Relaxed structures from a DFT study of an O vacancy near the interface of amorphous Al2O3 on amorphous InGa3Zn2O8

They can include metastable forms and reference structures, such as a clean host or a free molecule. Learned potentials proposed many of the starting structures, and made any amorphous part.

A reaction's end (Al52Ga30H2In10O157Zn20), relaxed in r2SCAN:
271
Lattice="11 0 0 0 11 0 0 0 25.3497" pbc="T T T"
Ga 8.373 3.922 0.23
O 7.88 9.38 0.235
O 0.292 9.919 0.3
In 2.521 3.917 0.421
Zn 7.569 0.331 0.709
Zn 3.602 0.698 0.683
O 5.641 7.2 0.755
Ga 9.598 9.101 0.937
Ga 5.55 5.234 0.953
Ga 3.444 7.353 0.997
O 3.694 5.482 1.145
O 8.95 5.489 1.146
O 5.792 3.187 1.209
In 10.982 6.209 1.225
O 1.524 7.741 1.188
O 8.989 2.842 1.611
O 2.986 2.312 1.676
Zn 10.934 2.895 1.695
O 0.37 1.012 1.771
O 3.294 10.143 1.755
Zn 1.454 9.709 1.919
O 9.004 10.567 2.15
O 6.277 0.348 2.168
O 0.78 4.504 2.317
O 9.885 7.807 2.337
Ga 6.037 2.088 2.623
O 6.021 5.501 2.789
Zn 8.321 6.406 2.778
O 3.949 7.848 2.759
O 7.28 8.008 3.108
Ga 10.31 0.399 3.169
Zn 8.673 3.67 3.284
Ga 5.639 7.289 3.276
Ga 2.808 2.03 3.456
Ga 3.871 9.907 3.471
In 7.308 10.027 3.463
O 0.396 9.854 3.632
O 7.287 2.425 3.939
O 4.645 2.535 3.868
Zn 4.798 4.569 3.902
O 1.005 6.778 3.871
Ga 10.732 8.092 3.967
Ga 1.284 4.874 4.055
O 2.853 0.373 4.156
O 10.007 1.861 4.3
O 8.706 5.232 4.315
Zn 2.856 7.175 4.324
O 5.449 9.839 4.406
O 1.745 3.001 4.555
O 3.134 5.239 4.663
O 3.022 8.944 5.047
O 8.648 10.674 4.967
O 5.188 7.253 5.12
Ga 8.311 1.525 5.24
Zn 1.638 10.317 5.17
Ga 5.454 2.438 5.584
O 5.886 4.247 5.627
O 10.052 8.003 5.645
Zn 10.678 3.014 5.819
O 0.532 4.786 5.796
Ga 4.719 8.896 5.977
O 6.657 1.188 6.157
In 7.791 5.003 6.229
Zn 4.799 5.899 6.366
O 8.765 2.881 6.516
In 2.448 3.906 6.494
O 3.995 2.415 6.735
Zn 10.772 6.369 6.652
In 9.053 9.485 6.691
O 0.689 10.271 6.794
O 4.611 10.485 7.029
O 7.011 9.091 7.186
O 0.935 2.601 7.394
Ga 6.423 10.836 7.439
O 9.178 5.783 7.485
O 6.289 6.029 7.616
O 1.297 7.107 7.622
Zn 1.433 0.756 7.703
O 3.641 5.121 7.711
O 4.202 8.075 7.756
O 8.578 0.183 8.029
Ga 0.894 8.812 7.969
Ga 4.373 1.866 8.447
In 7.989 2.256 8.499
O 10.093 8.993 8.563
Ga 3.866 9.798 8.641
O 6.064 1.166 8.75
Zn 2.918 6.727 8.728
In 6.138 7.793 8.806
O 3.044 0.683 8.884
Ga 5.381 4.813 8.885
O 7.068 4.026 9.036
Ga 0.289 2.842 9.158
O 2.116 9.381 9.221
Zn 8.728 5.21 9.264
O 0.101 0.937 9.388
O 9.583 3.315 9.523
O 4.431 3.276 9.62
O 5.42 9.662 9.726
Ga 9.526 10.898 9.694
O 1.597 3.958 9.827
O 4.828 6.286 9.918
O 7.789 7.19 9.937
Ga 9.472 7.92 9.971
Zn 1.702 0.033 10.331
O 10.185 6.295 10.303
O 8.212 1.045 10.51
Zn 6.318 0.232 10.562
Ga 3.051 3.31 10.829
O 2.303 6.92 10.759
O 9.566 9.493 11.013
In 0.787 5.421 11.214
O 2.502 1.689 11.52
H 3.155 9.646 11.564
H 0.802 10.685 11.579
In 9.147 2.611 11.669
Ga 4.252 6.408 11.704
Zn 7.7 6.284 11.756
O 5.332 1.012 12.043
O 10.957 3.578 12.007
O 3.493 4.655 12.027
Ga 2.22 8.393 11.965
O 8.149 4.46 12.124
O 5.95 6.957 12.342
Zn 3.685 0.258 12.526
Ga 1.049 1.283 12.744
Ga 9.79 9.088 12.845
O 10.218 1.08 12.862
O 8.438 7.803 12.97
O 0.6 8.3 12.954
O 3.443 7.489 13.069
O 0.75 5.588 13.317
Ga 6.168 1.863 13.413
Ga 6.667 8.23 13.514
O 7.997 2.118 13.615
O 2.115 10.948 13.55
O 5.963 3.671 13.678
Zn 4.099 4.153 13.747
Al 0.168 3.984 13.785
Al 7.821 4.071 13.821
O 6.537 10.026 13.776
O 1.307 2.626 13.976
Al 0.751 7.036 14.256
O 9.722 10.003 14.439
Ga 9.429 0.939 14.599
O 9.544 3.999 14.56
O 7.498 5.585 14.784
Al 3.755 7.489 14.884
O 4.202 5.689 15.035
O 5.497 1.341 15.112
O 5.792 7.592 15.106
O 3.45 9.275 15.175
Al 2.104 10.431 15.211
O 2.094 6.813 15.33
O 10.36 7.264 15.278
Al 6.465 10.827 15.316
O 3.295 3.407 15.472
Al 5.884 5.771 15.63
Al 8.805 6.473 15.686
Al 1.495 2.471 15.769
O 0.843 4.246 15.803
Al 2.528 5.107 15.846
O 8.061 0.371 15.9
O 10.557 1.88 15.912
Al 10.002 8.969 15.921
O 0.726 9.634 16.045
O 2.341 0.941 16.062
O 8.326 8.191 16.098
Al 4.804 2.695 16.155
Al 9.875 3.569 16.356
O 5.851 4.111 16.484
O 5.798 9.783 16.546
Al 6.661 8.195 16.738
Al 4.142 9.325 16.823
O 8.166 2.872 16.944
O 9.06 5.183 16.909
O 4.125 7.604 17.052
O 6.747 6.355 17.181
Al 7.385 4.42 17.353
Al 8.047 1.212 17.468
O 2.642 5.263 17.597
O 4.39 1.95 17.663
O 2.957 10.192 17.666
O 1.63 2.567 17.761
Al 1.204 9.611 17.788
Al 2.764 1.033 17.918
O 10.291 9.113 18.129
O 10.414 3.479 18.189
Al 2.931 6.933 18.15
O 1.493 7.944 18.244
O 6.624 0.62 18.332
Al 1.286 4.314 18.37
O 9.448 0.816 18.477
Al 0.012 1.804 18.509
O 6.951 8.528 18.471
O 0.986 0.215 18.579
O 0.228 5.725 18.609
Al 7.349 6.823 18.932
Al 9.565 5.052 18.953
Al 10.846 7.434 18.965
O 7.612 4.771 19.081
O 9.094 6.857 19.087
Al 5.225 1.562 19.21
Al 9.553 10.253 19.348
Al 6.476 10.06 19.378
O 4.814 9.352 19.629
O 3.483 0.945 19.674
O 3.551 6.78 19.778
O 6.056 2.907 20.139
O 1.99 4.235 20.085
O 6.057 6.435 20.09
O 0.564 1.909 20.234
O 8.056 10.087 20.228
Al 1.085 0.164 20.471
Al 6.242 4.696 20.527
O 5.795 0.455 20.623
Al 4.998 7.827 20.622
O 2.2 9.749 20.595
O 9.878 4.704 20.684
O 0.277 7.505 20.689
Al 3.883 10.478 20.674
Al 3.035 5.49 20.839
O 10.537 10.339 20.777
Al 1.398 3.021 21.255
O 4.47 4.606 21.405
Al 6.662 1.804 21.488
Al 0.134 5.833 21.543
Al 1.822 8.157 21.536
O 6.339 8.588 21.603
O 1.891 6.252 21.938
O 3.689 8.195 21.879
Al 7.7 9.573 21.891
O 8.343 2.346 21.972
O 7.279 4.883 22.036
Al 8.959 4.203 22.145
O 1.103 0.425 22.27
O 2.784 2.448 22.262
O 0.506 3.976 22.401
O 4.009 10.924 22.49
Al 10.722 10.194 22.592
Al 4.225 3.393 22.671
O 9.192 9.067 22.721
O 7.196 0.109 22.847
O 9.88 6.04 22.785
O 5.715 2.454 22.851
Al 2.578 0.823 23.049
O 0.917 8.85 23.042
Al 6.664 5.776 23.448
Al 8.538 1.369 23.468
O 5.09 6.399 23.462
Al 4.306 7.924 23.481
Al 5.469 10.812 23.533
Al 9.337 7.485 23.553
O 10.04 0.487 23.885
O 9.325 3.766 23.944
O 7.667 7.121 24.047
Al 0.091 3.982 24.074
O 5.478 9.15 24.151
O 4.116 3.498 24.431
O 2.978 8.046 24.64
O 2.159 0.564 24.705
Al 5.769 2.601 24.775
O 6.703 4.585 24.83
Al 1.147 8.419 24.787
O 5.174 0.874 24.907
O 7.591 1.919 24.872
O 0.978 5.186 24.991
O 10.353 7.728 24.994
O 0.567 2.616 25.094
Al 6.669 8.203 25.078
Al 0.454 0.771 25.245

A reaction's end (Al52Ga30H2In10O157Zn20), relaxed in HSE06:
271
Lattice="11 0 0 0 11 0 0 0 25.3497" pbc="T T T"
Ga 8.376 3.941 0.224
O 7.869 9.354 0.229
O 0.276 9.891 0.279
In 2.529 3.886 0.412
Zn 7.538 0.295 0.698
Zn 3.586 0.67 0.664
O 5.613 7.187 0.72
Ga 5.538 5.223 0.944
Ga 9.585 9.069 0.934
Ga 3.438 7.327 0.975
O 3.684 5.46 1.111
O 5.787 3.166 1.198
O 8.958 5.487 1.16
In 10.989 6.177 1.246
O 1.512 7.707 1.172
O 8.991 2.857 1.593
O 0.348 0.981 1.734
O 2.974 2.289 1.673
Zn 10.935 2.867 1.659
O 3.284 10.109 1.735
Zn 1.441 9.681 1.889
O 6.289 0.335 2.193
O 8.992 10.525 2.157
O 0.758 4.462 2.346
O 9.891 7.79 2.341
Ga 6.059 2.081 2.618
O 3.928 7.807 2.744
O 5.99 5.489 2.775
Zn 8.322 6.413 2.787
Ga 10.312 0.366 3.138
O 7.251 7.992 3.085
Zn 8.679 3.682 3.267
Ga 5.618 7.27 3.282
Ga 3.854 9.857 3.445
Ga 2.84 1.999 3.456
In 7.3 9.994 3.475
O 0.396 9.828 3.608
O 7.319 2.423 3.915
O 4.667 2.515 3.867
Zn 4.793 4.557 3.919
O 0.954 6.703 3.894
Ga 10.733 8.069 3.978
O 2.881 0.337 4.133
Ga 1.277 4.79 4.088
O 10.033 1.79 4.311
O 8.684 5.23 4.321
Zn 2.811 7.112 4.29
O 5.426 9.735 4.379
O 1.784 2.931 4.586
O 3.113 5.19 4.664
O 2.965 8.895 5.01
O 8.605 10.641 4.99
O 5.153 7.181 5.113
Zn 1.624 10.336 5.145
Ga 8.316 1.5 5.203
Ga 5.439 2.421 5.594
O 5.898 4.212 5.633
O 10.075 8.014 5.663
O 0.532 4.654 5.828
Zn 10.706 2.868 5.907
Ga 4.63 8.81 5.933
O 6.643 1.148 6.097
In 7.805 4.941 6.227
Zn 4.814 5.848 6.408
O 8.758 2.818 6.51
In 2.438 3.822 6.54
Zn 10.761 6.293 6.604
In 9.148 9.556 6.741
O 4.019 2.369 6.779
O 0.645 10.272 6.753
O 4.57 10.415 6.961
O 7.128 9.161 7.294
Ga 6.339 10.802 7.33
O 0.971 2.432 7.499
O 9.206 5.668 7.475
O 1.362 7.009 7.468
O 6.331 5.972 7.633
O 3.646 5.047 7.724
O 4.282 8.008 7.72
Ga 0.882 8.696 7.777
Zn 1.497 0.564 7.894
O 8.904 0.244 8.116
Ga 4.418 1.83 8.49
In 8.056 2.188 8.503
O 10.153 8.803 8.492
Ga 3.913 9.743 8.606
O 6.126 1.1 8.692
Zn 2.915 6.677 8.683
In 6.193 7.774 8.793
Ga 5.462 4.787 8.93
O 2.131 9.35 8.931
O 3.165 0.606 8.991
O 7.144 3.961 9.066
Ga 0.397 2.688 9.28
Zn 8.82 5.119 9.268
O 9.673 3.171 9.564
O 4.496 3.25 9.645
O 5.417 9.618 9.727
O 0.315 0.787 9.755
Ga 9.598 10.938 9.839
O 1.619 3.93 9.871
O 4.883 6.267 9.92
Ga 9.523 7.867 9.943
O 7.819 7.199 9.952
O 10.204 6.226 10.308
Zn 1.862 10.622 10.496
Zn 6.298 0.226 10.556
O 8.21 1.015 10.58
O 2.308 6.898 10.709
Ga 3.104 3.335 10.833
O 9.697 9.449 11.001
In 0.819 5.405 11.229
O 2.467 1.739 11.528
In 9.141 2.624 11.691
Zn 7.623 6.306 11.744
Ga 4.17 6.487 11.655
Ga 2.058 8.534 11.85
O 5.348 1.125 12.027
O 3.5 4.688 12.03
O 10.989 3.528 12.076
O 8.169 4.489 12.136
H 4.418 9.546 12.286
O 5.881 7.002 12.36
Zn 3.64 0.406 12.521
H 4.962 9.874 12.715
O 10.273 1.049 12.811
Ga 1.036 1.543 12.755
Ga 9.764 9.069 12.864
O 3.342 7.625 12.972
O 8.395 7.824 12.958
O 0.501 8.29 12.988
O 0.702 5.625 13.313
Ga 6.21 1.903 13.414
O 2.009 0.053 13.485
Ga 6.665 8.245 13.533
O 8.043 2.137 13.616
O 6.004 3.702 13.703
Zn 4.147 4.212 13.743
Al 7.832 4.13 13.834
O 6.575 10.059 13.796
Al 0.152 4.053 13.85
O 1.349 2.758 14.042
Al 0.699 7.063 14.268
O 9.68 10.025 14.439
Ga 9.442 0.948 14.578
O 9.53 4.054 14.593
O 7.485 5.639 14.796
Al 3.697 7.548 14.784
O 4.19 5.76 14.992
O 5.513 1.385 15.104
O 5.764 7.645 15.103
O 3.396 9.329 15.128
Al 2.043 10.494 15.146
O 2.079 6.845 15.294
O 10.329 7.29 15.327
Al 6.478 10.87 15.331
O 3.314 3.47 15.49
Al 5.862 5.831 15.63
Al 8.767 6.519 15.737
Al 1.5 2.53 15.813
Al 2.535 5.16 15.847
O 8.066 0.412 15.909
O 10.546 1.925 15.877
O 0.84 4.305 15.855
Al 9.974 9.006 15.933
O 2.329 0.978 16.04
O 0.699 9.685 16.025
O 8.291 8.24 16.108
Al 4.809 2.735 16.155
Al 9.846 3.588 16.376
O 5.835 4.167 16.483
O 5.765 9.827 16.532
Al 6.621 8.24 16.747
Al 4.104 9.363 16.765
O 9.037 5.207 16.931
O 8.144 2.904 16.961
O 4.112 7.657 17.047
O 6.739 6.399 17.175
Al 7.364 4.457 17.356
Al 8.043 1.242 17.476
O 2.637 5.317 17.596
O 2.944 10.222 17.646
O 4.394 1.972 17.653
O 1.627 2.591 17.76
Al 1.194 9.646 17.76
Al 2.768 1.05 17.906
Al 2.926 6.986 18.148
O 10.274 9.144 18.105
O 10.411 3.499 18.187
O 1.476 7.982 18.229
O 6.623 0.64 18.335
Al 1.27 4.357 18.341
O 9.45 0.848 18.475
Al 0.013 1.83 18.523
O 6.921 8.556 18.475
O 0.979 0.238 18.574
O 0.206 5.756 18.594
Al 9.547 5.088 18.946
Al 7.332 6.855 18.934
Al 10.835 7.464 18.953
O 7.589 4.811 19.079
O 9.079 6.891 19.08
Al 5.226 1.579 19.203
Al 9.55 10.28 19.334
Al 6.464 10.083 19.394
O 4.802 9.38 19.639
O 3.489 0.963 19.657
O 3.538 6.808 19.774
O 6.052 2.932 20.131
O 1.969 4.263 20.066
O 6.044 6.459 20.095
O 0.567 1.921 20.237
O 8.057 10.107 20.217
Al 1.074 0.172 20.467
Al 6.232 4.719 20.527
O 5.802 0.486 20.62
Al 4.988 7.855 20.621
O 2.192 9.765 20.591
O 9.866 4.72 20.669
O 0.274 7.519 20.672
Al 3.866 10.499 20.663
Al 3.026 5.509 20.823
O 10.53 10.346 20.765
Al 1.393 3.048 21.242
O 4.45 4.611 21.395
Al 6.661 1.837 21.477
Al 0.124 5.848 21.521
Al 1.815 8.165 21.526
O 6.333 8.624 21.582
O 1.878 6.262 21.922
O 3.677 8.203 21.877
Al 7.702 9.586 21.877
O 8.337 2.357 21.977
O 7.271 4.888 22.033
Al 8.963 4.231 22.146
O 1.091 0.422 22.263
O 2.768 2.46 22.253
O 0.489 3.988 22.389
O 4.001 10.942 22.472
Al 10.715 10.188 22.58
Al 4.219 3.393 22.661
O 9.186 9.064 22.706
O 7.195 0.104 22.841
O 5.708 2.458 22.844
O 9.863 6.049 22.757
Al 2.565 0.829 23.034
O 0.902 8.841 23.032
Al 6.654 5.773 23.446
O 5.087 6.404 23.435
Al 8.522 1.359 23.457
Al 9.327 7.486 23.543
Al 4.292 7.92 23.475
Al 5.465 10.809 23.505
O 10.027 0.476 23.866
O 9.323 3.788 23.943
O 7.658 7.119 24.031
Al 0.09 3.964 24.066
O 5.465 9.149 24.133
O 4.111 3.478 24.421
O 2.961 8.027 24.629
O 2.149 0.548 24.684
Al 5.767 2.579 24.768
O 6.701 4.591 24.835
Al 1.126 8.393 24.774
O 5.172 0.853 24.893
O 7.584 1.899 24.864
O 0.972 5.141 25.016
O 10.342 7.704 24.986
O 0.561 2.587 25.064
Al 6.65 8.193 25.058
Al 0.441 0.745 25.216

A reaction's end (Al52Ga30H2In10O157Zn20), relaxed in HSE06:
271
Lattice="11 0 0 0 11 0 0 0 25.3497" pbc="T T T"
Ga 8.377 3.941 0.224
O 7.882 9.355 0.225
O 0.28 9.894 0.28
In 2.528 3.894 0.417
Zn 7.563 0.296 0.694
Zn 3.579 0.686 0.663
O 5.626 7.194 0.72
Ga 5.545 5.228 0.93
Ga 9.595 9.069 0.936
Ga 3.439 7.334 0.967
O 3.693 5.468 1.105
O 8.968 5.49 1.144
O 5.793 3.167 1.192
In 10.995 6.181 1.231
O 1.519 7.713 1.166
O 8.985 2.857 1.595
O 0.351 0.981 1.745
O 2.972 2.299 1.678
Zn 10.935 2.868 1.671
O 3.283 10.129 1.738
Zn 1.443 9.694 1.894
O 9.013 10.529 2.15
O 6.316 0.336 2.184
O 0.768 4.473 2.337
O 9.912 7.791 2.343
Ga 6.075 2.078 2.605
O 3.949 7.824 2.724
O 6.019 5.494 2.752
Zn 8.338 6.407 2.777
O 7.282 8.001 3.065
Ga 10.317 0.369 3.16
Ga 5.644 7.282 3.236
Zn 8.69 3.664 3.28
Ga 3.872 9.881 3.44
Ga 2.854 2.007 3.463
In 7.336 10.002 3.473
O 0.412 9.835 3.626
O 7.313 2.413 3.935
O 4.686 2.519 3.852
Zn 4.826 4.559 3.898
O 0.999 6.729 3.882
Ga 10.755 8.069 3.978
O 2.885 0.346 4.148
Ga 1.3 4.823 4.072
O 10.044 1.835 4.296
O 8.722 5.229 4.308
Zn 2.86 7.125 4.274
O 5.457 9.758 4.348
O 1.79 2.956 4.576
O 3.148 5.2 4.642
O 3.015 8.903 5.002
O 8.689 10.656 4.958
O 5.198 7.196 5.077
Ga 8.353 1.505 5.219
Zn 1.653 10.3 5.162
Ga 5.526 2.427 5.554
O 5.953 4.232 5.602
O 10.109 8.012 5.668
O 0.575 4.715 5.823
Zn 10.72 2.942 5.883
Ga 4.698 8.832 5.903
O 6.703 1.143 6.118
In 7.851 4.967 6.218
Zn 4.863 5.855 6.365
O 8.788 2.851 6.51
In 2.482 3.837 6.498
Zn 10.814 6.335 6.649
O 4.083 2.41 6.722
In 9.218 9.567 6.733
O 0.716 10.241 6.806
O 4.655 10.429 6.935
O 7.199 9.147 7.233
Ga 6.42 10.797 7.388
O 0.977 2.499 7.467
O 9.234 5.705 7.484
O 6.355 5.982 7.621
O 1.372 7.054 7.59
O 3.692 5.055 7.684
O 4.329 8.024 7.679
Zn 1.494 0.65 7.827
Ga 0.956 8.749 7.951
O 8.897 0.253 8.089
Ga 4.47 1.882 8.43
In 8.078 2.22 8.51
O 10.19 8.893 8.585
Ga 3.988 9.758 8.567
O 6.161 1.151 8.695
Zn 2.995 6.683 8.664
In 6.251 7.787 8.733
O 3.188 0.662 8.84
Ga 5.45 4.808 8.914
O 7.133 3.987 9.075
O 2.265 9.336 9.081
Ga 0.388 2.715 9.255
Zn 8.801 5.159 9.273
O 9.675 3.22 9.563
O 4.481 3.267 9.631
O 5.574 9.67 9.586
O 0.337 0.82 9.687
Ga 9.647 10.918 9.806
O 1.614 3.933 9.882
O 4.802 6.298 9.879
O 7.817 7.179 9.954
Ga 9.508 7.893 9.99
O 10.196 6.255 10.337
Zn 2.149 10.889 10.437
Zn 6.334 0.254 10.565
O 8.263 1.024 10.552
Ga 3.097 3.315 10.833
O 2.252 6.859 10.793
O 9.63 9.463 11.05
H 3.623 10.13 11.224
In 0.76 5.351 11.258
H 1.244 9.592 11.3
O 2.446 1.707 11.505
Ga 4.143 6.48 11.649
In 9.147 2.605 11.701
Zn 7.608 6.298 11.771
O 5.39 1.132 12.033
O 3.511 4.667 12.031
Ga 1.896 8.316 11.964
O 10.963 3.533 12.096
O 8.167 4.484 12.149
O 5.839 6.977 12.347
Zn 3.764 0.192 12.476
O 10.3 1.032 12.837
Ga 1.083 1.453 12.794
Ga 9.697 9.056 12.902
O 3.344 7.685 12.976
O 8.315 7.835 12.969
O 0.395 8.199 13.117
Ga 6.213 1.896 13.434
O 0.707 5.588 13.365
Ga 6.57 8.267 13.505
O 2.057 10.97 13.463
O 8.052 2.115 13.616
O 6.013 3.696 13.733
Zn 4.151 4.185 13.744
Al 7.839 4.124 13.847
O 6.445 10.063 13.777
Al 0.147 4.008 13.872
O 1.347 2.712 14.047
Al 0.623 6.982 14.388
O 9.65 10.013 14.471
Ga 9.432 0.936 14.588
O 9.523 4.015 14.612
O 7.481 5.626 14.813
Al 3.683 7.54 14.799
O 4.174 5.746 14.984
O 5.503 1.387 15.12
O 5.731 7.632 15.102
Al 2.036 10.467 15.143
O 3.381 9.303 15.163
O 2.07 6.827 15.323
Al 6.435 10.853 15.325
O 3.31 3.451 15.493
O 10.282 7.25 15.454
Al 5.851 5.815 15.623
Al 1.494 2.506 15.822
Al 8.687 6.526 15.833
O 8.029 0.396 15.903
O 10.535 1.902 15.899
O 0.841 4.281 15.855
Al 2.537 5.133 15.852
O 2.317 0.951 16.039
Al 9.945 9.001 15.979
O 0.685 9.671 16.028
O 8.247 8.271 16.125
Al 4.8 2.723 16.169
Al 9.821 3.558 16.39
O 5.81 4.167 16.507
O 5.737 9.823 16.546
Al 6.582 8.241 16.758
Al 4.086 9.346 16.796
O 8.118 2.874 16.973
O 9.013 5.167 16.959
O 4.122 7.639 17.078
O 6.764 6.397 17.158
Al 7.343 4.422 17.375
Al 8.016 1.209 17.476
O 2.632 5.295 17.602
O 4.378 1.958 17.664
O 2.927 10.21 17.669
O 1.618 2.572 17.763
Al 1.183 9.634 17.761
Al 2.755 1.035 17.913
O 10.256 9.132 18.099
O 10.399 3.479 18.192
Al 2.913 6.965 18.153
O 1.463 7.967 18.224
O 6.602 0.62 18.348
Al 1.261 4.337 18.345
O 9.43 0.828 18.471
Al 10.996 1.81 18.52
O 6.893 8.538 18.49
O 0.958 0.221 18.577
O 0.197 5.737 18.591
Al 9.535 5.071 18.942
Al 7.319 6.843 18.941
Al 10.827 7.445 18.947
O 7.566 4.8 19.091
O 9.068 6.878 19.066
Al 5.21 1.562 19.215
Al 9.54 10.268 19.338
Al 6.447 10.066 19.412
O 4.78 9.372 19.64
O 3.469 0.951 19.669
O 3.52 6.797 19.781
O 6.038 2.918 20.137
O 1.96 4.25 20.07
O 6.025 6.446 20.095
O 0.554 1.909 20.234
O 8.049 10.097 20.22
Al 1.064 0.163 20.467
Al 6.217 4.707 20.532
O 5.786 0.472 20.632
Al 4.973 7.845 20.616
O 2.176 9.752 20.594
O 9.853 4.715 20.668
O 0.264 7.506 20.667
Al 3.849 10.484 20.672
Al 3.013 5.496 20.829
O 10.52 10.337 20.767
Al 1.383 3.033 21.243
O 4.44 4.603 21.401
Al 6.653 1.823 21.48
Al 0.114 5.837 21.521
Al 1.804 8.154 21.526
O 6.325 8.62 21.568
O 1.866 6.254 21.925
O 3.669 8.198 21.876
Al 7.695 9.579 21.88
O 8.331 2.352 21.973
O 7.264 4.883 22.032
Al 8.954 4.222 22.144
O 1.084 0.419 22.262
O 2.759 2.455 22.258
O 0.476 3.977 22.386
O 3.989 10.933 22.479
Al 10.708 10.186 22.583
Al 4.212 3.385 22.665
O 9.18 9.061 22.707
O 7.19 0.104 22.838
O 5.702 2.45 22.846
O 9.859 6.043 22.759
Al 2.555 0.824 23.036
O 0.896 8.837 23.031
Al 6.654 5.776 23.442
O 5.087 6.407 23.437
Al 8.521 1.36 23.456
Al 9.329 7.483 23.543
Al 4.296 7.926 23.471
Al 5.459 10.813 23.507
O 10.022 0.474 23.868
O 9.319 3.779 23.94
O 7.658 7.122 24.025
Al 0.086 3.959 24.065
O 5.473 9.151 24.127
O 4.109 3.479 24.424
O 2.967 8.039 24.625
O 2.141 0.552 24.687
Al 5.766 2.576 24.768
O 6.705 4.594 24.83
Al 1.131 8.401 24.773
O 5.164 0.856 24.894
O 7.583 1.898 24.861
O 0.976 5.14 25.003
O 10.347 7.705 24.984
O 0.55 2.588 25.073
Al 6.659 8.199 25.055
Al 0.436 0.749 25.226
